Relaxed structures: Im-3m Ta(110) on C2/c Y2MoO6(010)

11 cells of Ta(110) on 1 of Y2MoO6(010), with [1-13] along [001]; the film is strained by +0.4% and −2.5% in the plane and +1.2% along its normal. The learned potential PET-MAD placed the film on the substrate, for up to three pairs of terminations. DFT then relaxed up to 6 Å on each side of the interface, with the rest of the substrate held and the rest of the film rigid, and the same atoms of each slab alone.

The interface (16 Mo, 96 O, 55 Ta and 32 Y atoms), relaxed in r2SCAN+rVV10:
199
Lattice="5.3349 0 0 0.2295 15.4876 0 0 0 46.08" pbc="T T F"
O 4.602 1.832 6.766
O 2.706 6.643 6.883
O 5.028 9.293 6.941
O 0.609 14.278 6.89
O 4.788 4.743 7.022
O 3.155 11.379 7.131
Y 0.664 2.935 7.732
Y 4.351 0.043 7.826
Mo 3.601 5.619 8.003
Y 1.6 12.899 8.007
Mo 4.153 10.276 8.1
Y 1.2 7.891 8.18
O 2.533 4.261 8.568
O 5.278 11.563 8.812
O 4.951 6.499 8.941
O 2.761 9.375 8.897
O 2.963 14.338 9.028
O 0.271 1.272 9.221
O 2.461 6.679 9.533
O 5.337 9.119 9.539
O 2.972 1.607 9.651
O 5.309 3.725 9.746
O 5.512 13.968 9.702
O 2.746 11.96 9.894
Mo 4.267 2.417 10.539
Mo 4.069 13.094 10.456
Y 1.433 0.011 10.583
Y 1.59 5.123 10.82
Y 1.263 10.387 10.838
Y 4.075 7.745 10.865
O 3.381 3.644 11.508
O 4.848 11.877 11.512
O 4.901 1.254 11.741
O 3.409 14.244 11.653
O 0.148 6.322 11.86
O 2.721 9.179 11.87
O 2.831 6.325 12.283
O 5.401 9.163 12.283
O 2.194 1.238 12.424
O 0.703 14.25 12.424
O 0.738 3.647 12.64
O 2.159 11.84 12.64
Y 1.448 7.744 13.264
Y 4.282 5.131 13.356
Y 3.95 10.356 13.356
Y 4.001 0 13.566
Mo 1.553 2.388 13.636
Mo 1.344 13.099 13.636
O 2.78 3.549 14.33
O 5.452 11.939 14.33
O 0.153 1.635 14.502
O 2.744 13.852 14.502
O 5.384 6.614 14.675
O 2.848 8.874 14.675
O 2.733 1.13 14.979
O 5.499 14.358 14.979
O 2.629 6.108 15.151
O 0.268 9.379 15.151
O 5.337 4.195 15.324
O 2.895 11.293 15.324
Mo 1.23 5.355 16.018
Mo 1.668 10.132 16.018
Y 4.116 7.744 16.088
Y 3.835 2.612 16.297
Y 4.397 12.875 16.297
Y 1.334 0 16.39
O 2.045 4.096 17.013
O 0.852 11.391 17.013
O 0.588 6.506 17.23
O 2.309 8.982 17.23
O 5.286 1.419 17.371
O 2.946 14.069 17.371
O 2.619 1.419 17.773
O 0.278 14.069 17.773
O 3.255 6.506 17.914
O 4.976 8.982 17.914
O 4.712 4.096 18.131
O 3.52 11.391 18.131
Y 4.001 0 18.754
Y 1.167 2.612 18.847
Y 1.73 12.875 18.847
Mo 3.897 5.355 19.126
Y 1.448 7.744 19.056
Mo 4.335 10.132 19.126
O 2.67 4.195 19.82
O 0.227 11.293 19.82
O 5.296 6.108 19.993
O 2.936 9.379 19.993
O 0.066 1.13 20.165
O 2.832 14.358 20.165
O 2.717 6.614 20.469
O 0.18 8.874 20.469
O 2.821 1.635 20.642
O 5.411 13.852 20.642
O 0.113 3.549 20.814
O 2.785 11.939 20.814
Mo 4.22 2.388 21.509
Mo 4.012 13.099 21.509
Y 1.334 0 21.578
Y 1.615 5.131 21.788
Y 1.282 10.356 21.788
Y 4.116 7.744 21.88
O 3.405 3.647 22.504
O 4.827 11.84 22.504
O 4.862 1.238 22.721
O 3.37 14.25 22.721
O 2.679 9.096 22.841
O 0.156 6.331 22.875
O 5.349 9.159 23.217
O 2.806 6.299 23.414
O 2.191 1.248 23.479
O 2.156 11.805 23.517
O 0.756 14.264 23.528
O 0.724 3.627 23.567
Y 1.339 7.757 24.222
Y 4.379 5.067 24.31
Y 3.885 10.359 24.262
Y 4.301 15.48 24.504
Mo 1.555 2.448 24.654
Mo 1.462 13.023 24.661
O 2.829 3.636 25.236
O 0.201 11.801 25.342
O 0.26 1.491 25.619
O 2.652 8.943 25.558
O 2.78 14.061 25.551
O 5.269 6.561 25.893
O 2.861 1.199 25.979
O 5.316 9.332 26.005
O 2.723 11.564 26.07
O 5.489 14.284 26.094
O 0.073 4.056 26.187
Mo 1.416 10.289 26.6
Y 3.874 2.772 27.055
Y 3.928 7.952 27.11
Y 4.263 12.809 27.088
Y 1.701 15.454 27.069
Mo 0.815 5.354 27.377
O 2.414 6.495 27.717
O 2.023 3.868 27.859
O 0.558 11.456 27.941
O 2.29 9.462 28.023
O 0.146 6.901 28.636
O 2.622 13.778 28.574
O 2.743 1.263 28.792
Ta 1.655 3.846 29.776
Ta 4.616 5.208 29.794
Ta 2.095 6.672 29.779
Ta 2.739 9.588 29.945
Ta 0.209 10.95 29.854
Ta 3.865 15.077 29.95
Ta 0.944 13.751 29.963
Ta 1.109 1.024 30.149
Ta 4.087 2.359 30.129
Ta 3.287 12.327 30.149
Ta 5.029 8.165 30.176
Ta 0.208 3.162 32.345
Ta 3.143 4.572 32.277
Ta 0.694 5.962 32.26
Ta 3.612 7.358 32.326
Ta 1.265 8.803 32.342
Ta 4.196 10.197 32.347
Ta 1.781 11.584 32.337
Ta 2.342 14.416 32.318
Ta 5.007 0.328 32.388
Ta 2.621 1.766 32.368
Ta 4.754 13.011 32.366
Ta 1.144 1.051 34.68
Ta 4.075 2.459 34.68
Ta 1.671 3.867 34.68
Ta 4.602 5.275 34.68
Ta 2.198 6.683 34.68
Ta 5.128 8.091 34.68
Ta 2.724 9.499 34.68
Ta 0.32 10.907 34.68
Ta 3.251 12.315 34.68
Ta 0.847 13.723 34.68
Ta 3.778 15.131 34.68
Ta 5.013 0.348 37.064
Ta 2.609 1.756 37.064
Ta 0.205 3.164 37.064
Ta 3.136 4.572 37.064
Ta 0.732 5.98 37.064
Ta 3.663 7.388 37.064
Ta 1.259 8.796 37.064
Ta 4.189 10.204 37.064
Ta 1.785 11.611 37.064
Ta 4.716 13.019 37.064
Ta 2.312 14.428 37.064
Ta 1.143 1.047 39.302
Ta 4.074 2.455 39.302
Ta 1.67 3.863 39.302
Ta 4.6 5.271 39.302
Ta 2.196 6.679 39.302
Ta 5.127 8.087 39.302
Ta 2.723 9.495 39.302
Ta 0.319 10.903 39.302
Ta 3.25 12.311 39.302
Ta 0.846 13.719 39.302
Ta 3.776 15.127 39.302

The strained slab of Im-3m Ta(110) alone (55 Ta atoms), relaxed in r2SCAN+rVV10:
55
Lattice="5.3349 0 0 0.2295 15.4876 0 0 0 22.4" pbc="T T F"
Ta 1.113 1.035 6.585
Ta 4.043 2.442 6.585
Ta 1.64 3.851 6.585
Ta 4.57 5.258 6.585
Ta 2.166 6.666 6.585
Ta 5.097 8.074 6.585
Ta 2.693 9.482 6.585
Ta 0.289 10.89 6.585
Ta 3.22 12.299 6.585
Ta 0.816 13.706 6.585
Ta 3.747 15.114 6.585
Ta 4.982 0.33 8.85
Ta 0.174 3.146 8.849
Ta 3.105 4.554 8.85
Ta 0.701 5.962 8.85
Ta 3.632 7.37 8.849
Ta 1.228 8.778 8.85
Ta 4.159 10.186 8.85
Ta 1.754 11.594 8.849
Ta 4.685 13.001 8.85
Ta 2.281 14.409 8.85
Ta 2.578 1.738 8.85
Ta 1.113 1.034 11.202
Ta 4.044 2.442 11.202
Ta 1.64 3.85 11.202
Ta 4.571 5.258 11.202
Ta 2.167 6.666 11.202
Ta 5.098 8.074 11.202
Ta 2.694 9.482 11.202
Ta 0.29 10.89 11.202
Ta 3.22 12.297 11.202
Ta 0.816 13.705 11.202
Ta 3.747 15.114 11.202
Ta 4.983 0.33 13.586
Ta 2.579 1.738 13.586
Ta 0.174 3.146 13.586
Ta 3.105 4.554 13.586
Ta 0.701 5.962 13.586
Ta 3.632 7.37 13.586
Ta 1.228 8.778 13.586
Ta 4.159 10.186 13.586
Ta 1.755 11.594 13.586
Ta 4.685 13.002 13.586
Ta 2.281 14.41 13.586
Ta 1.112 1.03 15.824
Ta 4.043 2.438 15.824
Ta 1.639 3.846 15.824
Ta 4.57 5.254 15.824
Ta 2.166 6.662 15.824
Ta 5.096 8.07 15.824
Ta 2.692 9.478 15.824
Ta 0.288 10.886 15.824
Ta 3.219 12.293 15.824
Ta 0.815 13.701 15.824
Ta 3.746 15.11 15.824

The interface (16 Mo, 96 O, 55 Ta and 32 Y atoms), relaxed in r2SCAN+rVV10:
199
Lattice="5.3349 0 0 0.2295 15.4876 0 0 0 46.08" pbc="T T F"
O 2.655 1.366 6.839
O 3.098 6.318 6.845
O 5.146 9.162 6.844
O 0.233 14.112 6.842
O 5.03 4.219 7.069
O 3.21 11.257 7.072
Y 4.002 -0.001 7.749
Y 1.408 2.579 7.886
Y 1.492 12.906 7.886
Mo 3.98 5.308 7.977
Mo 4.264 10.169 7.976
Y 1.456 7.74 8.118
O 2.839 4.1 8.748
O 5.406 11.378 8.744
O 5.296 6.224 8.861
O 2.955 9.25 8.867
O 0.094 1.167 8.99
O 2.806 14.321 8.992
O 2.697 6.583 9.461
O 0.216 8.896 9.462
O 2.828 1.614 9.648
O 5.408 13.868 9.648
O 0.17 3.559 9.81
O 2.731 11.927 9.809
Y 1.333 0 10.501
Mo 4.236 2.438 10.455
Mo 3.996 13.052 10.457
Y 1.63 5.154 10.752
Y 4.116 7.745 10.803
Y 1.266 10.335 10.752
O 3.411 3.648 11.472
O 4.821 11.84 11.473
O 4.881 1.24 11.609
O 3.35 14.248 11.611
O 0.159 6.322 11.808
O 2.737 9.167 11.81
O 2.831 6.325 12.229
O 5.401 9.163 12.229
O 2.194 1.238 12.37
O 0.703 14.25 12.37
O 0.738 3.647 12.587
O 2.159 11.84 12.587
Y 1.448 7.744 13.211
Y 4.282 5.131 13.303
Y 3.95 10.356 13.303
Y 4.001 0 13.512
Mo 1.553 2.388 13.582
Mo 1.344 13.099 13.582
O 2.78 3.549 14.276
O 5.452 11.939 14.276
O 0.153 1.635 14.449
O 2.744 13.852 14.449
O 5.384 6.614 14.621
O 2.848 8.874 14.621
O 2.733 1.13 14.926
O 5.499 14.358 14.926
O 2.629 6.108 15.098
O 0.268 9.379 15.098
O 5.337 4.195 15.271
O 2.895 11.293 15.271
Mo 1.23 5.355 15.965
Y 4.116 7.744 16.035
Mo 1.668 10.132 15.965
Y 3.835 2.612 16.244
Y 4.397 12.875 16.244
Y 1.334 0 16.337
O 2.045 4.096 16.96
O 0.852 11.391 16.96
O 0.588 6.506 17.177
O 2.309 8.982 17.177
O 5.286 1.419 17.318
O 2.946 14.069 17.318
O 2.619 1.419 17.72
O 0.278 14.069 17.72
O 3.255 6.506 17.861
O 4.976 8.982 17.861
O 4.712 4.096 18.078
O 3.52 11.391 18.078
Y 4.001 0 18.701
Y 1.167 2.612 18.793
Y 1.73 12.875 18.793
Y 1.448 7.744 19.003
Mo 3.897 5.355 19.073
Mo 4.335 10.132 19.073
O 2.67 4.195 19.767
O 0.227 11.293 19.767
O 5.296 6.108 19.939
O 2.936 9.379 19.939
O 0.066 1.13 20.112
O 2.832 14.358 20.112
O 2.717 6.614 20.416
O 0.18 8.874 20.416
O 2.821 1.635 20.588
O 5.411 13.852 20.588
O 0.113 3.549 20.761
O 2.785 11.939 20.761
Y 1.334 0 21.525
Mo 4.22 2.388 21.455
Mo 4.012 13.099 21.455
Y 1.615 5.131 21.734
Y 1.282 10.356 21.734
Y 4.116 7.744 21.827
O 3.405 3.647 22.45
O 4.827 11.84 22.45
O 4.862 1.238 22.667
O 3.37 14.25 22.667
O 0.163 6.331 22.82
O 2.686 9.103 22.783
O 5.363 9.15 23.153
O 2.819 6.291 23.362
O 2.174 11.83 23.448
O 2.177 1.243 23.506
O 0.746 3.628 23.503
O 0.711 14.264 23.465
Y 1.357 7.751 24.168
Y 3.905 10.351 24.194
Y 4.397 5.053 24.253
Y 4 0.02 24.487
Mo 1.431 13.027 24.571
Mo 1.531 2.479 24.654
O 2.898 3.574 25.169
O 0.226 11.781 25.268
O 0.202 1.467 25.544
O 2.719 8.904 25.491
O 2.698 14.042 25.502
O 5.325 6.525 25.823
O 5.393 9.301 25.922
O 2.786 11.512 25.985
O 5.403 14.265 26.026
O 2.802 1.161 26.098
O 0.189 4.011 26.1
Mo 1.486 10.256 26.537
Y 3.979 2.737 27.023
Y 4.016 7.933 27.032
Y 4.268 12.753 27.036
Y 1.524 15.454 27.06
Mo 0.909 5.346 27.298
O 2.498 6.489 27.594
O 2.126 3.878 27.744
O 0.63 11.443 27.843
O 2.371 9.437 27.965
O 2.762 13.761 28.539
O 5.086 1.239 28.575
O 0.3 6.959 28.552
Ta 1.95 3.902 29.685
Ta 4.776 5.27 29.72
Ta 2.238 6.718 29.675
Ta 0.362 10.994 29.774
Ta 4.012 15.196 29.79
Ta 2.888 9.645 29.868
Ta 1.108 13.802 29.942
Ta 1.343 1.105 30.043
Ta 4.278 2.51 30.092
Ta 5.17 8.212 30.091
Ta 3.45 12.372 30.108
Ta 3.344 4.626 32.192
Ta 0.878 6.022 32.178
Ta 2.529 14.491 32.239
Ta 5.2 0.395 32.268
Ta 2.798 1.823 32.302
Ta 0.416 3.237 32.279
Ta 3.784 7.409 32.252
Ta 1.431 8.847 32.259
Ta 4.365 10.237 32.277
Ta 1.947 11.635 32.276
Ta 4.924 13.072 32.299
Ta 1.327 1.101 34.602
Ta 4.258 2.509 34.602
Ta 1.853 3.917 34.602
Ta 4.784 5.325 34.602
Ta 2.38 6.733 34.602
Ta 5.311 8.141 34.602
Ta 2.907 9.549 34.602
Ta 0.503 10.957 34.602
Ta 3.434 12.365 34.602
Ta 1.03 13.773 34.602
Ta 3.96 15.181 34.602
Ta 5.196 0.397 36.987
Ta 2.792 1.805 36.987
Ta 0.388 3.213 36.987
Ta 3.319 4.621 36.987
Ta 0.914 6.029 36.987
Ta 3.845 7.437 36.987
Ta 1.441 8.845 36.987
Ta 4.372 10.253 36.987
Ta 1.968 11.661 36.987
Ta 4.899 13.069 36.987
Ta 2.495 14.477 36.987
Ta 1.325 1.097 39.224
Ta 4.256 2.505 39.224
Ta 1.852 3.913 39.224
Ta 4.783 5.321 39.224
Ta 2.379 6.729 39.224
Ta 5.31 8.137 39.224
Ta 2.906 9.545 39.224
Ta 0.501 10.953 39.224
Ta 3.432 12.361 39.224
Ta 1.028 13.769 39.224
Ta 3.959 15.176 39.224

The slab of C2/c Y2MoO6(010) alone (16 Mo, 96 O and 32 Y atoms), relaxed in r2SCAN+rVV10:
144
Lattice="5.3349 0 0 0.2295 15.4876 0 0 0 34.56" pbc="T T F"
O 2.655 1.366 6.6
O 3.098 6.318 6.606
O 5.146 9.162 6.604
O 0.233 14.112 6.603
O 5.03 4.219 6.83
O 3.21 11.257 6.833
Y 4.002 -0.001 7.51
Y 1.408 2.579 7.647
Y 1.492 12.906 7.647
Mo 3.98 5.308 7.738
Mo 4.264 10.169 7.737
Y 1.456 7.74 7.879
O 2.839 4.1 8.508
O 5.406 11.378 8.505
O 5.296 6.224 8.622
O 2.955 9.25 8.628
O 0.094 1.167 8.751
O 2.806 14.321 8.753
O 2.697 6.583 9.222
O 0.216 8.896 9.223
O 2.828 1.614 9.408
O 5.408 13.868 9.409
O 0.17 3.559 9.571
O 2.731 11.927 9.57
Mo 4.236 2.438 10.216
Mo 3.996 13.052 10.218
Y 1.333 0 10.262
Y 1.63 5.154 10.512
Y 1.266 10.335 10.513
Y 4.116 7.745 10.564
O 3.411 3.648 11.233
O 4.821 11.84 11.234
O 4.881 1.24 11.37
O 3.35 14.248 11.372
O 0.159 6.322 11.569
O 2.737 9.167 11.571
O 2.831 6.325 11.991
O 5.401 9.163 11.991
O 2.194 1.238 12.131
O 0.703 14.25 12.131
O 0.738 3.647 12.348
O 2.159 11.84 12.348
Y 1.448 7.744 12.972
Y 4.282 5.131 13.064
Y 3.95 10.356 13.064
Y 4.001 0 13.273
Mo 1.553 2.388 13.343
Mo 1.344 13.099 13.343
O 2.78 3.549 14.037
O 5.452 11.939 14.037
O 0.153 1.635 14.21
O 2.744 13.852 14.21
O 5.384 6.614 14.382
O 2.848 8.874 14.382
O 2.733 1.13 14.687
O 5.499 14.358 14.687
O 2.629 6.108 14.859
O 0.268 9.379 14.859
O 5.337 4.195 15.032
O 2.895 11.293 15.032
Mo 1.23 5.355 15.726
Mo 1.668 10.132 15.726
Y 4.116 7.744 15.796
Y 3.835 2.612 16.005
Y 4.397 12.875 16.005
Y 1.334 0 16.098
O 2.045 4.096 16.721
O 0.852 11.391 16.721
O 0.588 6.506 16.938
O 2.309 8.982 16.938
O 5.286 1.419 17.079
O 2.946 14.069 17.079
O 2.619 1.419 17.481
O 0.278 14.069 17.481
O 3.255 6.506 17.622
O 4.976 8.982 17.622
O 4.712 4.096 17.838
O 3.52 11.391 17.838
Y 4.001 0 18.462
Y 1.167 2.612 18.554
Y 1.73 12.875 18.554
Mo 3.897 5.355 18.833
Y 1.448 7.744 18.764
Mo 4.335 10.132 18.833
O 2.67 4.195 19.528
O 0.227 11.293 19.528
O 5.296 6.108 19.7
O 2.936 9.379 19.7
O 0.066 1.13 19.872
O 2.832 14.358 19.872
O 2.717 6.614 20.177
O 0.18 8.874 20.177
O 2.821 1.635 20.349
O 5.411 13.852 20.349
O 0.113 3.549 20.522
O 2.785 11.939 20.522
Mo 4.22 2.388 21.216
Mo 4.012 13.099 21.216
Y 1.334 0 21.286
Y 1.615 5.131 21.495
Y 1.282 10.356 21.495
Y 4.116 7.744 21.588
O 3.405 3.647 22.211
O 4.827 11.84 22.211
O 4.862 1.238 22.428
O 3.37 14.25 22.428
O 0.166 6.323 22.551
O 2.731 9.164 22.551
O 2.831 6.32 22.986
O 5.401 9.167 22.986
O 2.22 1.237 23.182
O 0.677 14.25 23.182
O 0.748 3.645 23.32
O 2.149 11.842 23.32
Y 4.304 5.143 24.036
Y 1.448 7.744 23.992
Y 3.929 10.343 24.037
Y 4.001 -0.001 24.303
Mo 1.573 2.432 24.339
Mo 1.324 13.055 24.338
O 2.837 3.559 24.985
O 5.395 11.927 24.987
O 0.164 1.607 25.143
O 2.733 13.877 25.144
O 5.36 6.575 25.327
O 2.875 8.908 25.327
O 2.76 1.172 25.8
O 5.471 14.314 25.8
O 2.614 6.248 25.915
O 0.286 9.235 25.912
O 0.155 4.103 26.027
O 2.745 11.379 26.03
Y 4.117 7.742 26.676
Mo 1.289 5.33 26.79
Mo 1.61 10.152 26.791
Y 4.074 2.593 26.919
Y 4.156 12.894 26.919
Y 1.332 0 27.04
O 2.34 4.244 27.696
O 0.557 11.237 27.696
O 5.341 1.39 27.934
O 0.407 6.333 27.926
O 2.489 9.146 27.926
O 2.89 14.098 27.933
